Relaxed structures from a DFT study of an O vacancy in a stack of monoclinic HfO2(010) between TiN(001) electrodes with 3.7 more O per nm²

They can include metastable forms and reference structures, such as a clean host or a free molecule. Learned potentials proposed many of the starting structures, and made any amorphous part.

A periodic cell (Hf56N60O119Ti60), relaxed in HSE06:
295
Lattice="10.59 0 0 3.6134 10.0883 0 -0.6001 1.0899 30.2853" pbc="T T T"
Ti 6.722 0.842 0.044
Ti 2.601 1.597 0.007
Ti 9.091 2.559 0.024
Ti 4.938 3.283 0.022
Ti 3.293 5.89 0.022
Ti 9.65 6.578 0.013
Ti 5.631 7.585 0.012
Ti 12.017 8.238 0.036
Ti 3.802 10.01 0
N 4.655 1.22 0.124
N 7.024 2.876 0.145
N 2.926 3.755 0.081
N 9.378 4.537 0.14
N 11.79 6.205 0.115
N 7.652 7.082 0.126
N 3.516 7.961 0.123
N 5.912 9.666 0.09
N 11.133 2.062 0.17
N 5.296 5.433 0.195
N 10.001 8.734 0.168
Ti 8.751 0.348 2.14
N 6.706 0.778 2.121
N 2.597 1.634 2.126
N 9.078 2.453 2.134
N 4.964 3.301 2.124
N 11.451 4.14 2.132
N 3.23 5.837 2.139
N 9.698 6.646 2.131
N 5.594 7.531 2.114
N 12.055 8.336 2.129
N 7.957 9.189 2.144
N 3.843 10.038 2.121
Ti 4.679 1.18 2.2
Ti 11.134 2.055 2.17
Ti 6.994 2.909 2.225
Ti 2.927 3.734 2.216
Ti 9.377 4.546 2.222
N 7.33 4.984 2.159
Ti 5.297 5.428 2.239
Ti 11.759 6.238 2.215
Ti 7.631 7.085 2.234
Ti 3.552 7.936 2.217
Ti 9.981 8.744 2.214
Ti 5.909 9.627 2.204
Ti 6.729 0.76 4.245
Ti 4.94 3.283 4.242
Ti 5.57 7.526 4.229
N 8.763 0.352 4.274
N 4.649 1.195 4.269
Ti 2.567 1.634 4.29
N 11.124 2.04 4.264
Ti 9.094 2.429 4.274
N 7.018 2.871 4.278
N 2.901 3.724 4.273
Ti 11.447 4.119 4.294
N 9.386 4.548 4.276
Ti 7.332 4.957 4.315
N 5.27 5.404 4.277
Ti 3.197 5.825 4.294
N 11.75 6.238 4.271
Ti 9.711 6.651 4.269
N 7.638 7.076 4.274
N 3.524 7.93 4.272
Ti 12.059 8.357 4.251
N 10.009 8.754 4.267
Ti 7.97 9.196 4.306
N 5.892 9.611 4.264
Ti 3.818 10.051 4.28
Ti 4.632 1.2 6.335
Ti 6.998 2.849 6.334
Ti 2.935 3.724 6.322
Ti 9.352 4.551 6.329
Ti 5.289 5.398 6.313
Ti 11.729 6.239 6.327
Ti 7.608 7.065 6.313
Ti 3.538 7.942 6.332
Ti 9.98 8.743 6.331
Ti 5.924 9.564 6.321
Ti 8.74 0.345 6.37
N 6.697 0.754 6.418
N 2.595 1.609 6.414
Ti 0.535 2.034 6.395
N 9.063 2.445 6.422
N 4.956 3.288 6.399
N 11.441 4.142 6.422
N 7.316 4.953 6.435
N 3.211 5.829 6.404
N 9.676 6.647 6.413
N 5.575 7.499 6.394
N 12.052 8.336 6.419
N 7.95 9.175 6.425
N 3.831 10.027 6.4
N 8.747 0.334 8.358
N 4.648 1.172 8.413
N 2.913 3.732 8.377
N 9.392 4.522 8.425
N 5.258 5.399 8.418
N 11.703 6.261 8.411
N 7.599 7.053 8.379
N 5.889 9.605 8.387
Ti 6.693 0.767 8.545
Ti 2.617 1.559 8.483
Ti 9.062 2.484 8.527
N 6.999 2.814 8.471
Ti 11.469 4.229 8.517
Ti 7.276 4.926 8.536
Ti 3.251 5.843 8.466
Ti 9.635 6.597 8.525
N 3.524 7.951 8.48
N 10.002 8.728 8.51
Ti 7.962 9.19 8.533
Ti 3.831 9.963 8.48
N 0.533 2.052 8.604
Ti 4.891 3.299 8.62
Ti 5.656 7.487 8.627
Ti 11.973 8.302 8.559
O 4.905 3.222 10.417
O 3.049 6.145 10.356
O 9.312 6.66 10.41
O 5.568 7.639 10.414
O 2.464 1.437 10.514
O 9.095 2.217 10.509
O 1.156 4.106 10.515
O 7.333 4.573 10.452
O 8.144 9.261 10.494
O 3.632 9.996 10.472
O 6.935 0.716 10.561
O 11.96 8.498 10.583
Hf 0.593 2.209 10.865
Hf 3.782 7.906 11.134
Hf 6.565 2.714 11.302
Hf 9.862 8.4 11.322
Hf 12.417 10.43 11.595
Hf 8.148 5.653 11.93
Hf 7.182 10.497 11.885
Hf 2.51 5.08 11.974
O 5.194 1.494 12.468
O 10.442 1.425 12.584
O 4.131 6.485 12.583
O 9.644 6.812 12.759
O 6.55 4.068 12.916
O 3.043 9.019 12.87
O 5.822 9.222 12.881
O 11.049 9.25 12.878
O 7.757 1.688 13.006
O 8.456 9.145 13.019
O 1.174 3.978 13.12
O 3.783 4.047 13.097
O 9.092 4.314 13.055
O 12.211 6.487 13.144
O 6.9 6.598 13.147
O 2.531 1.533 13.324
Hf 5.231 5.427 13.872
Hf 4.52 10.46 13.918
Hf 9.774 10.541 13.946
Hf 10.583 5.437 14.007
Hf 12.367 8.158 14.323
Hf 7.891 3.256 14.421
Hf 7.06 8.245 14.352
Hf 2.566 3.173 14.52
O 6.217 2.138 15.113
O 5.389 7.129 15.091
O 10.734 7.134 15.209
O 0.882 2.013 15.286
O 3.23 9.566 15.425
O 4.051 4.57 15.536
O 8.53 9.647 15.505
O 11.18 9.575 15.463
O 9.347 4.521 15.563
O 1.364 4.555 15.646
O 6.705 4.582 15.567
O 5.881 9.566 15.568
O 2.752 7.145 15.842
O 8.773 2.089 15.95
O 8.055 7.177 15.855
O 3.591 2.1 15.954
Hf 9.722 8.248 16.542
Hf 5.273 3.182 16.588
Hf 10.532 3.16 16.644
Hf 4.48 8.16 16.555
Hf 12.558 10.362 16.815
Hf 2.669 5.45 17.017
Hf 7.972 5.48 17.009
Hf 7.145 10.47 17.018
O 4.402 6.491 17.716
O 9.675 6.564 17.74
O 5.296 1.455 17.759
O 10.244 1.502 17.923
O 6.555 4.03 18.115
O 1.211 4.069 18.129
O 3.082 9.061 18.094
O 5.699 9.095 18.088
O 11.054 9.491 18.072
O 3.874 4.063 18.157
O 9.156 4.112 18.208
O 8.343 9.08 18.17
O 2.508 1.471 18.449
O 7.019 6.479 18.512
O 12.305 6.559 18.474
Hf 5.281 5.433 19.189
Hf 10.618 5.494 19.199
Hf 4.465 10.479 19.197
Hf 9.637 10.435 19.294
Hf 2.593 3.177 19.627
Hf 7.022 8.19 19.638
Hf 12.374 8.255 19.639
Hf 7.917 3.416 19.741
O 6.324 2.132 20.217
O 5.318 7.142 20.325
O 10.636 7.227 20.304
O 0.937 2.092 20.381
O 3.18 9.602 20.646
O 4.035 4.546 20.67
O 9.332 4.632 20.73
O 8.436 9.578 20.68
O 11.11 9.658 20.716
O 1.377 4.565 20.76
O 6.678 4.604 20.803
O 5.812 9.585 20.751
O 3.597 2.074 21.02
O 8.876 2.127 20.972
O 2.684 7.156 21.081
O 7.978 7.153 21.114
Hf 5.231 3.17 21.807
Hf 10.552 3.178 21.81
Hf 4.378 8.208 21.809
Hf 9.68 8.209 21.833
Hf 7.064 10.482 22.24
Hf 12.384 10.526 22.226
Hf 2.636 5.431 22.259
Hf 7.935 5.503 22.335
O 5.19 1.447 22.852
O -0.121 1.49 22.964
O 4.324 6.498 22.971
O 9.627 6.54 23.001
O 10.968 9.109 23.234
O 1.218 4.03 23.303
O 3.859 3.999 23.29
O 6.499 4.087 23.304
O 2.986 9.121 23.284
O 5.627 9.084 23.283
O 8.277 9.108 23.286
O 9.165 4.086 23.372
O 7.833 1.531 23.608
O 1.63 6.512 23.619
O 2.509 1.433 23.698
O 6.955 6.543 23.715
Hf 5.289 5.425 24.427
Hf 10.611 5.413 24.446
Hf 4.411 10.411 24.418
Hf 9.766 10.494 24.362
Hf 12.33 8.212 24.835
Hf 2.607 3.101 24.869
Hf 7.895 3.199 24.875
Hf 7.072 8.271 24.896
O 6.165 2.12 25.453
O 10.717 7.139 25.648
O 5.44 7.046 25.664
O 8.55 9.568 25.749
O 0.983 1.865 25.833
O 3.974 4.482 25.779
O 3.224 9.336 25.797
O 11.144 9.704 25.825
O 1.339 4.375 25.921
O 9.359 4.571 25.912
O 5.771 9.571 25.904
O 6.688 4.492 26.087
O 2.704 6.827 26.057
O 8.168 7.13 26.114
O 8.868 2.105 26.234
O 3.556 2.061 26.375
Hf 4.198 7.984 26.892
Hf 9.776 8.432 26.864
Hf 5.19 3.138 26.965
Hf 10.503 3.189 27.262
Hf 8.171 5.613 27.438
Hf 2.499 5.244 27.475
Hf 5.812 10.896 27.517
Hf 8.101 1.133 27.838
O -0.462 1.282 28.308
O 6.296 2.024 28.267
O 1.759 2.71 28.299
O 8.706 3.716 28.334
O 4.16 4.319 28.339
O 11.138 5.059 28.266
O 11.128 9.358 28.333
O 6.559 6.006 28.433
O 3.048 6.958 28.42
O 9.14 7.28 28.406
O 5.002 9.051 28.378
O 7.45 10.348 28.415
N 8.158 1.42 30.197
Ti 10.953 5.271 30.224
Ti 6.627 6.099 30.235
Ti 7.444 10.262 30.213

A periodic cell (Hf56N60O119Ti60, net moment 1 μB), relaxed in HSE06:
295
Lattice="10.59 0 0 3.6134 10.0883 0 -0.6001 1.0899 30.2853" pbc="T T T"
Ti 6.738 0.857 0.011
Ti 2.567 1.595 0.011
Ti 9.111 2.554 0.027
Ti 4.948 3.27 0.021
Ti 3.302 5.899 0.015
Ti 9.66 6.567 0.006
Ti 5.633 7.61 0.011
Ti 12.013 8.267 0.037
N 4.673 1.221 0.13
N 7.019 2.881 0.133
N 2.929 3.762 0.096
N 11.791 6.208 0.121
N 7.656 7.091 0.124
N 3.523 7.971 0.114
N 5.904 9.671 0.108
N 11.142 2.069 0.158
N 9.392 4.547 0.153
N 5.3 5.44 0.195
N 10.005 8.75 0.164
N 6.721 0.79 2.11
N 2.603 1.646 2.122
N 9.084 2.469 2.125
N 4.965 3.317 2.124
N 11.457 4.153 2.132
N 3.235 5.851 2.131
N 9.706 6.657 2.125
N 5.597 7.541 2.113
N 12.063 8.342 2.121
N 7.963 9.201 2.145
N 3.84 10.051 2.11
Ti 8.764 0.353 2.179
Ti 4.673 1.197 2.21
Ti 11.137 2.072 2.191
Ti 7.017 2.917 2.221
Ti 2.916 3.756 2.213
Ti 9.395 4.565 2.22
N 7.336 4.994 2.155
Ti 5.295 5.437 2.232
Ti 11.767 6.239 2.218
Ti 7.648 7.096 2.224
Ti 3.537 7.948 2.214
Ti 10.001 8.755 2.216
Ti 5.909 9.639 2.209
Ti 9.083 2.451 4.243
Ti 4.962 3.301 4.248
Ti 5.599 7.545 4.231
Ti 12.065 8.386 4.227
N 8.769 0.374 4.271
Ti 6.719 0.787 4.277
N 4.657 1.215 4.271
Ti 2.595 1.643 4.268
N 11.134 2.056 4.272
N 7.024 2.888 4.278
N 2.914 3.741 4.27
Ti 11.451 4.133 4.317
N 9.391 4.567 4.275
Ti 7.329 4.974 4.312
N 5.282 5.422 4.275
Ti 3.233 5.845 4.281
N 11.758 6.259 4.271
Ti 9.694 6.673 4.263
N 7.646 7.097 4.267
N 3.536 7.952 4.268
N 10.013 8.777 4.273
Ti 7.966 9.217 4.295
N 5.903 9.63 4.265
Ti 3.844 10.068 4.302
Ti 4.64 1.234 6.333
Ti 7.017 2.88 6.334
Ti 2.927 3.764 6.326
Ti 9.39 4.571 6.329
Ti 5.279 5.423 6.318
Ti 11.751 6.279 6.325
Ti 7.631 7.082 6.31
Ti 3.533 7.954 6.323
Ti 10.011 8.762 6.33
Ti 5.909 9.602 6.321
Ti 8.767 0.358 6.352
N 6.711 0.784 6.421
N 2.593 1.64 6.433
Ti 0.549 2.077 6.366
N 9.086 2.468 6.434
N 4.964 3.318 6.398
N 11.454 4.177 6.422
N 7.33 4.977 6.429
N 3.221 5.862 6.418
N 9.692 6.667 6.412
N 5.591 7.525 6.388
N 12.06 8.365 6.412
N 7.962 9.201 6.419
N 3.843 10.05 6.418
N 7.627 7.079 8.348
N 8.763 0.361 8.385
N 4.64 1.21 8.413
N 7.022 2.848 8.438
N 2.922 3.768 8.379
N 9.404 4.548 8.429
N 5.271 5.428 8.417
N 11.727 6.31 8.422
N 3.536 7.972 8.393
N 5.909 9.637 8.41
Ti 6.746 0.833 8.529
Ti 2.578 1.574 8.528
Ti 11.504 4.253 8.502
Ti 7.293 4.912 8.529
Ti 3.268 5.95 8.533
Ti 9.626 6.619 8.525
N 9.998 8.756 8.451
Ti 7.979 9.248 8.519
Ti 3.815 9.966 8.513
N 0.561 2.094 8.57
Ti 9.136 2.512 8.583
Ti 4.859 3.336 8.603
Ti 5.701 7.5 8.593
Ti 11.965 8.329 8.648
O 4.85 3.257 10.407
O 3.208 6.347 10.431
O 9.258 6.648 10.416
O 5.783 7.595 10.399
O 6.982 0.861 10.53
O 9.263 2.256 10.531
O 1.212 4.298 10.481
O 7.313 4.539 10.457
O 8.169 9.312 10.485
O 3.595 9.844 10.503
O 2.372 1.519 10.572
O 11.746 8.546 10.565
Hf 0.64 2.481 11.146
Hf 6.469 2.725 11.34
Hf 4.189 8.012 11.415
Hf 9.803 8.36 11.372
Hf 12.42 10.427 11.578
Hf 8.097 5.627 11.939
Hf 7.126 10.478 11.863
Hf 2.563 5.195 11.957
O 5.134 1.473 12.46
O 10.398 1.412 12.648
O 4.141 6.501 12.747
O 5.64 9.134 12.742
O 9.594 6.787 12.784
O 1.164 3.865 12.941
O 6.539 4.071 12.938
O 2.975 9.04 12.947
O 10.986 9.246 12.893
O 7.718 1.678 12.994
O 9.093 4.275 13.017
O 8.345 9.141 13.035
O 3.765 4.061 13.095
O 12.182 6.456 13.174
O 6.871 6.582 13.177
O 2.513 1.43 13.348
Hf 5.241 5.372 13.972
Hf 10.569 5.402 13.988
Hf 4.443 10.42 13.979
Hf 9.725 10.52 13.96
Hf 7.894 3.216 14.417
Hf 7.047 8.193 14.418
Hf 12.319 8.168 14.386
Hf 2.567 3.125 14.489
O 6.194 2.12 15.102
O 0.87 2.014 15.236
O 5.38 7.101 15.157
O 10.694 7.101 15.202
O 9.333 4.511 15.53
O 5.846 9.548 15.531
O 3.172 9.563 15.496
O 8.502 9.606 15.511
O 11.138 9.574 15.493
O 1.365 4.527 15.557
O 4.04 4.527 15.555
O 6.692 4.549 15.566
O 2.718 7.114 15.848
O 3.564 2.07 15.934
O 8.777 2.069 15.912
O 8.025 7.138 15.857
Hf 5.262 3.146 16.605
Hf 10.518 3.137 16.615
Hf 4.421 8.153 16.581
Hf 9.707 8.214 16.569
Hf 12.45 10.398 16.939
Hf 2.647 5.414 17.02
Hf 7.951 5.435 17.03
Hf 7.12 10.445 17.024
O 5.262 1.419 17.736
O 4.348 6.474 17.738
O 9.646 6.51 17.74
O 10.351 1.461 17.834
O 1.203 4.043 18.084
O 6.522 4.024 18.099
O 3.031 9.059 18.133
O 5.67 9.078 18.069
O 10.993 9.258 18.056
O 3.861 4.031 18.161
O 9.141 4.051 18.174
O 8.321 9.062 18.158
O 2.531 1.436 18.477
O 6.993 6.474 18.493
O 12.288 6.505 18.481
Hf 5.277 5.413 19.195
Hf 10.591 5.442 19.195
Hf 9.698 10.441 19.247
Hf 4.451 10.458 19.198
Hf 2.583 3.152 19.627
Hf 7.031 8.185 19.629
Hf 12.352 8.204 19.641
Hf 7.888 3.253 19.68
O 6.225 2.106 20.277
O 5.327 7.125 20.33
O 10.624 7.166 20.313
O 0.9 2.08 20.351
O 4.019 4.537 20.674
O 9.315 4.562 20.694
O 3.183 9.574 20.663
O 5.818 9.57 20.739
O 8.458 9.581 20.667
O 11.117 9.603 20.732
O 1.365 4.536 20.752
O 6.671 4.547 20.77
O 8.854 2.082 21.015
O 3.545 2.082 21.061
O 2.685 7.127 21.083
O 7.983 7.137 21.09
Hf 5.222 3.159 21.797
Hf 10.533 3.155 21.798
Hf 4.381 8.189 21.796
Hf 9.679 8.198 21.812
Hf 2.626 5.41 22.248
Hf 7.067 10.466 22.227
Hf 12.388 10.49 22.23
Hf 7.929 5.463 22.276
O 5.167 1.448 22.888
O -0.119 1.467 22.967
O 4.316 6.484 22.967
O 9.621 6.513 22.977
O 1.202 4.018 23.299
O 3.842 4.001 23.305
O 6.489 4.066 23.298
O 9.157 4.069 23.349
O 2.992 9.094 23.299
O 5.632 9.068 23.27
O 8.282 9.089 23.273
O 10.961 9.089 23.266
O 7.827 1.508 23.61
O 1.633 6.502 23.624
O 2.506 1.414 23.702
O 6.955 6.514 23.68
Hf 9.76 10.488 24.348
Hf 5.282 5.421 24.402
Hf 10.601 5.411 24.421
Hf 4.419 10.399 24.409
Hf 7.897 3.198 24.841
Hf 12.345 8.198 24.835
Hf 2.605 3.095 24.852
Hf 7.082 8.243 24.861
O 6.203 2.091 25.488
O 10.731 7.145 25.642
O 5.455 7.029 25.652
O 8.561 9.545 25.738
O 1.001 1.843 25.836
O 3.985 4.471 25.786
O 3.227 9.336 25.812
O 1.345 4.363 25.918
O 9.363 4.57 25.892
O 5.784 9.54 25.891
O 11.162 9.74 25.889
O 2.735 6.823 26.041
O 6.693 4.477 26.087
O 8.181 7.11 26.085
O 8.91 2.11 26.177
O 3.582 2.05 26.357
Hf 4.23 7.989 26.887
Hf 9.766 8.4 26.865
Hf 5.204 3.133 26.96
Hf 10.497 3.18 27.246
Hf 2.528 5.253 27.442
Hf 8.133 5.592 27.405
Hf 5.866 10.889 27.479
Hf 8.068 1.033 27.666
O 10.03 1.264 28.297
O 6.344 2.003 28.256
O 1.729 2.654 28.299
O 8.736 3.768 28.329
O 4.154 4.296 28.341
O 11.182 5.06 28.259
O 11.115 9.307 28.347
O 6.542 6.011 28.431
O 3.07 6.96 28.41
O 9.122 7.256 28.397
O 5.016 9.074 28.371
O 7.481 10.357 28.422
Ti 10.955 5.278 30.174
Ti 6.625 6.11 30.234
Ti 7.469 10.272 30.224
Ti 3.188 11.098 30.241
N 8.152 1.427 30.266
